Relaxed structures: Pm-3m HoTl(100) on P63/mmc Zr(10-10)

6 cells of HoTl(100) on 5 of Zr(10-10), with [012] along [2-423]; the film is strained by +2.7% and −3.0% in the plane and +0.7% along its normal. The learned potential PET-MAD placed the film on the substrate, for up to three pairs of terminations. DFT then relaxed up to 6 Å on each side of the interface, with the rest of the substrate held and the rest of the film rigid, and the same atoms of each slab alone.

The interface (24 Ho, 24 Tl and 50 Zr atoms), relaxed in r2SCAN+rVV10:
98
Lattice="-6.4726 5.1401 0 -3.2363 -10.2802 0 0 0 40.96" pbc="T T F"
Zr -6.489 -6.423 6.81
Zr -3.252 -6.423 6.81
Zr -6.489 -1.283 6.81
Zr -3.252 -1.283 6.81
Zr -6.489 3.857 6.81
Zr -8.104 -3.854 7.695
Zr -4.868 -3.854 7.695
Zr -1.632 -3.854 7.695
Zr -4.868 1.286 7.695
Zr -1.632 1.286 7.695
Zr -4.862 -6.42 9.496
Zr -8.098 -1.28 9.496
Zr -4.862 -1.28 9.496
Zr -1.626 -1.28 9.496
Zr -4.862 3.86 9.496
Zr -3.243 -8.99 10.405
Zr -6.48 -3.85 10.405
Zr -3.243 -3.85 10.405
Zr -6.48 1.29 10.405
Zr -3.243 1.29 10.405
Zr -6.473 -6.425 12.262
Zr -3.236 -6.425 12.262
Zr -6.473 -1.285 12.262
Zr -3.236 -1.285 12.262
Zr -6.473 3.855 12.262
Zr -8.091 -3.855 13.196
Zr -4.854 -3.855 13.196
Zr -1.618 -3.855 13.196
Zr -4.854 1.285 13.196
Zr -1.618 1.285 13.196
Zr -4.829 -6.427 15.049
Zr -8.07 -6.411 15.094
Zr -1.593 -1.363 15.085
Zr -8.097 -1.272 15.069
Zr -4.848 -1.215 15.096
Zr -3.288 -3.833 15.925
Zr -6.449 -3.71 15.932
Zr -3.202 1.262 15.92
Zr -3.313 -9.11 15.98
Zr -6.468 1.284 16.101
Zr -6.4 -6.507 17.662
Zr -3.042 -6.334 17.767
Zr -3.12 -1.237 17.856
Zr -6.426 -1.145 18.211
Zr -6.275 3.664 18.216
Zr -8.034 -3.953 18.294
Zr -5.014 -4.039 18.699
Zr -1.958 -3.616 18.755
Zr -4.512 -8.679 18.873
Zr -4.34 1.078 18.887
Ho -6.717 -6.778 20.716
Ho -3.083 -5.701 20.898
Ho -4.743 -1.878 20.902
Ho -1.498 -0.699 20.907
Ho -6.444 1.253 21.083
Ho -8.037 -3.654 21.206
Tl -4.257 -8.149 22.549
Tl -3.849 0.739 22.593
Tl -5.469 -4.532 22.763
Tl -2.443 -3.069 22.851
Tl -5.621 3.967 22.944
Tl -7.183 -1.22 22.953
Ho -6.358 -7.159 24.689
Ho -3.199 -5.569 24.703
Ho -8.055 -3.777 24.712
Ho -4.757 -2.009 24.707
Ho -1.623 -0.306 24.675
Ho -6.369 1.382 24.707
Tl -3.981 -8.051 26.596
Tl -5.599 -4.625 26.596
Tl -2.363 -2.911 26.596
Tl -7.217 -1.198 26.596
Tl -3.981 0.515 26.596
Tl -5.599 3.942 26.596
Ho -6.408 -7.195 28.474
Ho -3.172 -5.481 28.474
Ho -8.026 -3.768 28.474
Ho -4.79 -2.055 28.474
Ho -1.553 -0.341 28.474
Ho -6.408 1.372 28.474
Tl -3.978 -8.045 30.425
Tl -5.597 -4.619 30.425
Tl -2.36 -2.905 30.425
Tl -7.215 -1.192 30.425
Tl -3.978 0.521 30.425
Tl -5.597 3.948 30.425
Ho -6.409 -7.197 32.287
Ho -3.173 -5.484 32.287
Ho -8.027 -3.771 32.287
Ho -4.791 -2.057 32.287
Ho -1.554 -0.344 32.287
Ho -6.409 1.369 32.287
Tl -3.98 -8.058 34.037
Tl -5.598 -4.632 34.037
Tl -2.362 -2.918 34.037
Tl -7.216 -1.205 34.037
Tl -3.98 0.508 34.037
Tl -5.598 3.935 34.037

The slab of P63/mmc Zr(10-10) alone (50 Zr atoms), relaxed in r2SCAN+rVV10:
50
Lattice="-6.4726 5.1401 0 -3.2363 -10.2802 0 0 0 25.6" pbc="T T F"
Zr -6.489 -6.423 6.852
Zr -3.252 -6.423 6.852
Zr -6.489 -1.283 6.852
Zr -3.252 -1.283 6.852
Zr -6.489 3.857 6.852
Zr -8.104 -3.854 7.737
Zr -4.868 -3.854 7.737
Zr -1.632 -3.854 7.737
Zr -4.868 1.286 7.737
Zr -1.632 1.286 7.737
Zr -4.862 -6.42 9.537
Zr -8.098 -1.28 9.537
Zr -4.862 -1.28 9.537
Zr -1.626 -1.28 9.537
Zr -4.862 3.86 9.537
Zr -3.243 -8.99 10.447
Zr -6.48 -3.85 10.447
Zr -3.243 -3.85 10.447
Zr -6.48 1.29 10.447
Zr -3.243 1.29 10.447
Zr -6.473 -6.425 12.304
Zr -3.236 -6.425 12.304
Zr -6.473 -1.285 12.304
Zr -3.236 -1.285 12.304
Zr -6.473 3.855 12.304
Zr -8.091 -3.855 13.238
Zr -4.854 -3.855 13.238
Zr -1.618 -3.855 13.238
Zr -4.854 1.285 13.238
Zr -1.618 1.285 13.238
Zr -8.08 -6.426 15.093
Zr -4.844 -6.426 15.102
Zr -8.08 -1.285 15.093
Zr -4.843 -1.287 15.1
Zr -1.607 -1.284 15.096
Zr -3.229 -9.003 16.022
Zr -6.474 -3.861 16.022
Zr -3.225 -3.863 16.022
Zr -6.468 1.279 16.023
Zr -3.233 1.278 16.021
Zr -3.211 -6.451 17.844
Zr -6.459 -6.442 17.84
Zr -6.456 -1.302 17.838
Zr -3.209 -1.308 17.843
Zr -6.451 3.831 17.841
Zr -8.084 -3.886 18.717
Zr -4.834 -3.893 18.682
Zr -1.617 -3.895 18.715
Zr -4.838 1.247 18.703
Zr -1.601 1.248 18.692

The strained slab of Pm-3m HoTl(100) alone (24 Ho and 24 Tl atoms), relaxed in r2SCAN+rVV10:
48
Lattice="-6.4726 5.1401 0 -3.2363 -10.2802 0 0 0 26.88" pbc="T T F"
Ho -6.425 -7.157 7.109
Ho -3.189 -5.444 7.109
Ho -8.043 -3.731 7.109
Ho -4.807 -2.017 7.109
Ho -1.571 -0.304 7.109
Ho -6.425 1.409 7.109
Tl -3.998 -8.013 8.769
Tl -5.616 -4.586 8.769
Tl -2.379 -2.873 8.769
Tl -7.234 -1.159 8.769
Tl -3.998 0.554 8.769
Tl -5.616 3.981 8.769
Ho -6.425 -7.156 10.722
Ho -3.188 -5.442 10.722
Ho -8.043 -3.729 10.722
Ho -4.807 -2.015 10.722
Ho -1.57 -0.302 10.722
Ho -6.425 1.411 10.722
Tl -3.997 -8.011 12.579
Tl -5.615 -4.584 12.579
Tl -2.379 -2.871 12.579
Tl -7.234 -1.158 12.579
Tl -3.997 0.556 12.579
Tl -5.615 3.982 12.579
Ho -6.424 -7.154 14.458
Ho -3.188 -5.441 14.458
Ho -8.043 -3.728 14.458
Ho -4.806 -2.014 14.458
Ho -1.57 -0.301 14.458
Ho -6.424 1.412 14.458
Tl -3.995 -8.005 16.408
Tl -5.613 -4.578 16.408
Tl -2.377 -2.865 16.408
Tl -7.231 -1.152 16.408
Tl -3.995 0.562 16.408
Tl -5.613 3.988 16.408
Ho -6.425 -7.157 18.27
Ho -3.189 -5.444 18.27
Ho -8.043 -3.73 18.27
Ho -4.807 -2.017 18.27
Ho -1.571 -0.303 18.27
Ho -6.425 1.41 18.27
Tl -3.996 -8.018 20.02
Tl -5.614 -4.591 20.02
Tl -2.378 -2.878 20.02
Tl -7.233 -1.165 20.02
Tl -3.996 0.549 20.02
Tl -5.614 3.975 20.02

The interface (24 Ho, 24 Tl and 50 Zr atoms), relaxed in r2SCAN+rVV10:
98
Lattice="-6.4726 5.1401 0 -3.2363 -10.2802 0 0 0 40.32" pbc="T T F"
Zr -6.489 -6.423 6.537
Zr -3.252 -6.423 6.537
Zr -6.489 -1.283 6.537
Zr -3.252 -1.283 6.537
Zr -6.489 3.857 6.537
Zr -8.104 -3.854 7.423
Zr -4.868 -3.854 7.423
Zr -1.632 -3.854 7.423
Zr -4.868 1.286 7.423
Zr -1.632 1.286 7.423
Zr -4.862 -6.42 9.223
Zr -8.098 -1.28 9.223
Zr -4.862 -1.28 9.223
Zr -1.626 -1.28 9.223
Zr -4.862 3.86 9.223
Zr -3.243 -8.99 10.132
Zr -6.48 -3.85 10.132
Zr -3.243 -3.85 10.132
Zr -6.48 1.29 10.132
Zr -3.243 1.29 10.132
Zr -6.473 -6.425 11.989
Zr -3.236 -6.425 11.989
Zr -6.473 -1.285 11.989
Zr -3.236 -1.285 11.989
Zr -6.473 3.855 11.989
Zr -8.091 -3.855 12.924
Zr -4.854 -3.855 12.924
Zr -1.618 -3.855 12.924
Zr -4.854 1.285 12.924
Zr -1.618 1.285 12.924
Zr -8.095 -6.416 14.674
Zr -4.789 -6.461 14.848
Zr -4.844 -1.29 14.771
Zr -1.628 -1.318 14.776
Zr -8.078 -1.204 14.8
Zr -6.527 -3.806 15.697
Zr -3.24 1.243 15.677
Zr -3.18 -9.021 15.807
Zr -3.299 -3.842 15.841
Zr -6.443 1.311 15.758
Zr -6.64 -6.359 17.229
Zr -6.303 -1.293 17.504
Zr -6.605 3.788 17.588
Zr -3.008 -6.462 17.667
Zr -3.171 -1.252 17.652
Zr -4.96 -8.546 18.334
Zr -4.719 1.384 18.449
Zr -5.003 -4.057 18.543
Zr -1.508 -3.96 18.468
Zr -8.329 -4.335 18.78
Tl -7.649 -1.921 20.122
Tl -6.437 -6.438 20.277
Tl -4.678 -1.272 20.294
Tl -1.315 -0.283 20.311
Tl -6.333 2.259 20.737
Tl -3.213 -4.732 20.786
Ho -3.761 -7.586 21.804
Ho -5.895 -3.762 22.065
Ho -3.665 1.239 22.09
Ho -8.772 -5.598 22.43
Ho -2.489 -2.214 22.41
Ho -7.005 -0.222 22.466
Tl -6.212 -6.427 24.061
Tl -3.279 -4.857 24.098
Tl -8.041 -2.941 24.138
Tl -1.503 0.502 24.2
Tl -4.743 -1.287 24.28
Tl -6.294 2.214 24.259
Ho -3.933 -7.279 26.047
Ho -8.787 -5.566 26.047
Ho -5.551 -3.852 26.047
Ho -2.315 -2.139 26.047
Ho -7.169 -0.426 26.047
Ho -3.933 1.288 26.047
Tl -6.36 -6.422 27.925
Tl -3.124 -4.709 27.925
Tl -7.978 -2.996 27.925
Tl -4.742 -1.282 27.925
Tl -1.506 0.431 27.925
Tl -6.36 2.144 27.925
Ho -3.934 -7.282 29.834
Ho -8.788 -5.569 29.834
Ho -5.552 -3.855 29.834
Ho -2.315 -2.142 29.834
Ho -7.17 -0.428 29.834
Ho -3.934 1.285 29.834
Tl -6.363 -6.426 31.864
Tl -3.127 -4.713 31.864
Tl -7.981 -2.999 31.864
Tl -4.745 -1.286 31.864
Tl -1.509 0.427 31.864
Tl -6.363 2.141 31.864
Ho -3.938 -7.293 33.641
Ho -8.793 -5.579 33.641
Ho -5.557 -3.866 33.641
Ho -2.32 -2.153 33.641
Ho -7.175 -0.439 33.641
Ho -3.938 1.274 33.641

The strained slab of Pm-3m HoTl(100) alone (24 Ho and 24 Tl atoms), relaxed in r2SCAN+rVV10:
48
Lattice="-6.4726 5.1401 0 -3.2363 -10.2802 0 0 0 26.88" pbc="T T F"
Tl -6.429 -6.286 6.911
Tl -3.195 -4.574 6.911
Tl -7.946 -3.1 6.903
Tl -4.711 -1.388 6.902
Tl -1.472 0.327 6.902
Tl -6.428 2.283 6.91
Ho -3.951 -7.261 8.53
Ho -7.187 -0.406 8.528
Ho -3.952 1.304 8.527
Ho -8.807 -5.546 8.743
Ho -5.572 -3.833 8.743
Ho -2.335 -2.12 8.741
Tl -6.356 -6.447 10.52
Tl -3.119 -4.732 10.52
Tl -8.019 -2.928 10.521
Tl -4.783 -1.215 10.52
Tl -1.547 0.498 10.52
Tl -6.356 2.122 10.519
Ho -3.952 -7.257 12.444
Ho -8.806 -5.544 12.444
Ho -5.57 -3.83 12.444
Ho -2.333 -2.117 12.444
Ho -7.188 -0.403 12.444
Ho -3.952 1.31 12.444
Tl -6.379 -6.4 14.323
Tl -3.143 -4.687 14.323
Tl -7.997 -2.973 14.323
Tl -4.761 -1.26 14.323
Tl -1.524 0.453 14.323
Tl -6.379 2.167 14.323
Ho -3.952 -7.26 16.231
Ho -8.807 -5.546 16.231
Ho -5.571 -3.833 16.231
Ho -2.334 -2.12 16.231
Ho -7.189 -0.406 16.231
Ho -3.952 1.307 16.231
Tl -6.382 -6.404 18.262
Tl -3.146 -4.69 18.262
Tl -8 -2.977 18.262
Tl -4.764 -1.264 18.262
Tl -1.528 0.45 18.262
Tl -6.382 2.163 18.262
Ho -3.957 -7.271 20.039
Ho -8.812 -5.557 20.039
Ho -5.575 -3.844 20.039
Ho -2.339 -2.131 20.039
Ho -7.194 -0.417 20.039
Ho -3.957 1.296 20.039
